Relaxed point defects in HfSe2 (P-3m1)

Each is one defect in a periodic cell, named by the atoms that it adds and removes. Nearby atoms may have rearranged, and its site needn't be the most stable one. Unless it was free, the lattice is the bulk crystal's, which may come from another functional.

One interstitial N atom (Hf18NSe36, charge +3), loosely relaxed in r2SCAN+rVV10:
55
Lattice="11.2552 0 0 5.6276 9.7473 0 0 0 12.4141" pbc="T T T"
Hf 0.286 0.138 0.037
Hf 7.707 6.579 0.009
Hf 11.46 6.577 0.025
Hf 3.941 0.065 0.069
Hf 7.649 0.158 0.085
Hf 2.046 3.299 0.051
Se 5.805 5.473 1.527
Se 3.955 2.255 1.573
Se 7.704 2.343 1.553
Se 11.449 2.307 1.579
Se 9.573 5.493 1.561
Se 13.368 5.521 1.574
Se 7.71 8.724 1.605
Se 11.456 8.735 1.609
Se 15.284 8.994 1.968
N 10.055 0.064 3.64
Se 8.756 1.171 4.32
Se 1.878 1.068 4.498
Se 5.564 7.222 4.518
Se 3.631 4.233 4.642
Se 11.097 4.238 4.618
Se 9.252 7.473 4.647
Se 12.985 7.52 4.637
Se 5.488 0.985 4.684
Se 7.4 4.191 4.667
Hf 16.66 9.647 5.54
Hf 5.495 3.162 6.234
Hf 13.004 3.177 6.18
Hf 7.356 6.448 6.235
Hf 11.134 6.394 6.158
Hf 14.886 6.399 6.186
Hf 9.169 9.654 6.176
Hf 9.281 3.296 6.312
Hf 12.836 9.571 6.334
Se 11.083 1.894 7.504
Se 14.997 8.682 7.527
Se 7.234 8.651 7.585
Se 7.402 2.07 7.749
Se 13.022 5.337 7.738
Se 3.582 2.068 7.75
Se 5.498 5.347 7.777
Se 9.286 5.37 7.812
Se 11.055 8.535 7.819
Se 3.929 4.348 10.809
Se 11.481 4.423 10.846
Se 5.825 1.131 10.888
Se 9.584 1.112 10.948
Se 2.082 1.172 10.878
Se 7.688 4.418 10.85
Se 9.587 7.674 10.89
Se 5.763 7.713 10.963
Se 13.396 7.731 10.99
Hf 3.956 6.359 12.332
Hf 5.831 3.293 12.412
Hf 9.605 3.38 12.358

One interstitial N atom (Hf18NSe36, charge -2, atomic moments summing to 0.7 μB), loosely relaxed in r2SCAN+rVV10:
55
Lattice="11.2552 0 0 5.6276 9.7473 0 0 0 12.4141" pbc="T T T"
Hf 7.579 0.067 0.009
Hf 3.839 6.539 0.005
Hf 0.062 0.044 1.05
Se 3.853 2.233 1.52
Se 7.539 2.247 1.528
Se 5.708 5.421 1.525
Se 9.453 5.464 1.517
Se 13.175 5.466 1.53
Se 11.319 8.682 1.533
Se 11.353 2.582 1.693
Se 7.903 8.55 1.691
Se 14.765 8.529 1.754
N 0.002 0.002 3.101
Se 2.122 1.221 4.448
Se 8.983 1.202 4.509
Se 5.535 7.17 4.509
Se 5.565 1.068 4.665
Se 3.712 4.285 4.669
Se 7.432 4.288 4.684
Se 11.184 4.332 4.675
Se 9.351 7.507 4.671
Se 13.032 7.518 4.683
Hf 16.824 9.708 5.151
Hf 5.542 3.195 6.23
Hf 9.307 3.192 6.227
Hf 13.05 3.212 6.196
Hf 7.421 6.469 6.223
Hf 14.938 6.486 6.241
Hf 9.307 9.683 6.193
Hf 13.084 9.687 6.234
Hf 11.186 6.452 6.255
Se 11.201 1.918 7.448
Se 7.265 8.739 7.454
Se 15.087 8.71 7.533
Se 3.666 2.107 7.777
Se 7.446 2.121 7.795
Se 13.076 5.346 7.775
Se 5.57 5.381 7.795
Se 9.296 5.363 7.78
Se 11.171 8.639 7.775
Se 5.715 1.112 10.84
Se 3.81 4.405 10.841
Se 7.59 4.386 10.838
Se 11.319 4.368 10.817
Se 9.443 7.63 10.818
Se 13.221 7.643 10.839
Se 1.797 1.039 11.078
Se 9.622 1.013 11.162
Se 5.686 7.834 11.167
Hf 3.8 0.065 12.379
Hf 1.948 3.263 12.373
Hf 5.698 3.298 12.361
Hf 9.469 3.284 12.391
Hf 7.581 6.561 12.386
Hf 11.344 6.553 12.384

One interstitial N atom (Hf18NSe36, atomic moments summing to 0.7 μB), loosely relaxed in r2SCAN+rVV10:
55
Lattice="11.2552 0 0 5.6276 9.7473 0 0 0 12.4141" pbc="T T T"
Hf 5.618 3.242 0.004
Hf 9.375 3.221 0.072
Hf 7.483 6.502 0.068
Hf 11.248 6.49 0.062
Hf 14.975 6.483 0.116
Hf 13.099 9.72 0.129
Hf 0.023 0.006 0.338
Se 3.743 2.162 1.518
Se 13.084 5.302 1.528
Se 11.131 8.675 1.536
Se 7.471 2.176 1.623
Se 5.62 5.387 1.62
Se 9.368 5.408 1.608
Se 11.214 2.262 1.711
Se 7.568 8.577 1.715
Se 14.897 8.604 1.732
Se 7.53 4.339 4.642
Se 1.882 1.088 4.66
Se 5.653 1.091 4.656
Se 9.372 1.095 4.679
Se 3.757 4.348 4.656
Se 11.259 4.358 4.677
Se 5.633 7.58 4.687
Se 9.396 7.569 4.682
Se 13.131 7.573 4.681
Hf 11.255 0.008 6.213
Hf 5.667 3.282 6.175
Hf 9.387 3.262 6.229
Hf 13.13 3.265 6.193
Hf 7.512 6.49 6.231
Hf 15.007 6.502 6.24
Hf 9.398 9.743 6.188
Hf 13.136 9.738 6.229
Hf 11.265 6.506 6.256
Se 3.795 2.189 7.714
Se 7.507 2.173 7.764
Se 11.261 2.176 7.762
Se 5.638 5.417 7.781
Se 9.385 5.419 7.797
Se 13.14 5.401 7.793
Se 7.515 8.665 7.75
Se 11.251 8.681 7.791
Se 15.016 8.667 7.788
Se 2.435 1.402 10.212
Se 5.734 1.078 10.905
Se 7.519 4.343 10.915
Se 11.22 4.301 10.881
Se 3.814 4.428 10.906
Se 9.335 7.574 10.879
Se 13.122 7.581 10.938
Se 9.442 1.031 11.028
Se 5.623 7.665 11.021
N 1.576 0.915 11.819
Hf 3.54 0.087 12.265
Hf 1.846 3.024 12.264

One interstitial N atom (Hf18NSe36, charge +2, atomic moments summing to 0.7 μB), loosely relaxed in r2SCAN+rVV10:
55
Lattice="11.2552 0 0 5.6276 9.7473 0 0 0 12.4141" pbc="T T T"
Hf 0.268 0.15 0.039
Hf 2.038 3.302 0.047
Hf 7.702 6.587 0.007
Hf 11.45 6.589 0.022
Hf 3.932 0.078 0.064
Hf 7.645 0.182 0.089
Se 5.801 5.476 1.529
Se 3.949 2.262 1.563
Se 11.436 2.322 1.584
Se 7.677 2.352 1.559
Se 9.566 5.495 1.551
Se 13.354 5.522 1.571
Se 7.702 8.73 1.596
Se 11.451 8.745 1.596
Se 15.292 8.992 1.947
N 10.084 0.048 3.638
Se 8.797 1.166 4.354
Se 1.869 1.06 4.499
Se 5.562 7.222 4.527
Se 3.636 4.225 4.641
Se 11.109 4.24 4.631
Se 12.998 7.505 4.629
Se 5.487 0.98 4.684
Se 7.408 4.198 4.688
Se 9.261 7.472 4.651
Hf 16.659 9.628 5.558
Hf 5.496 3.148 6.226
Hf 13.011 3.157 6.186
Hf 7.366 6.44 6.234
Hf 11.147 6.399 6.153
Hf 14.879 6.384 6.189
Hf 9.176 9.652 6.178
Hf 9.294 3.295 6.314
Hf 12.861 9.56 6.319
Se 11.099 1.895 7.515
Se 14.99 8.654 7.537
Se 7.238 8.64 7.589
Se 7.41 2.048 7.736
Se 13.022 5.314 7.738
Se 3.592 2.057 7.76
Se 5.501 5.33 7.766
Se 9.301 5.363 7.805
Se 11.063 8.535 7.798
Se 3.921 4.372 10.817
Se 7.683 4.435 10.843
Se 5.82 1.138 10.883
Se 9.576 1.12 10.932
Se 2.072 1.181 10.877
Se 11.463 4.427 10.856
Se 9.577 7.686 10.888
Se 5.757 7.727 10.967
Se 13.394 7.747 10.996
Hf 3.949 6.37 12.346
Hf 5.834 3.303 12.403
Hf 9.582 3.375 12.361
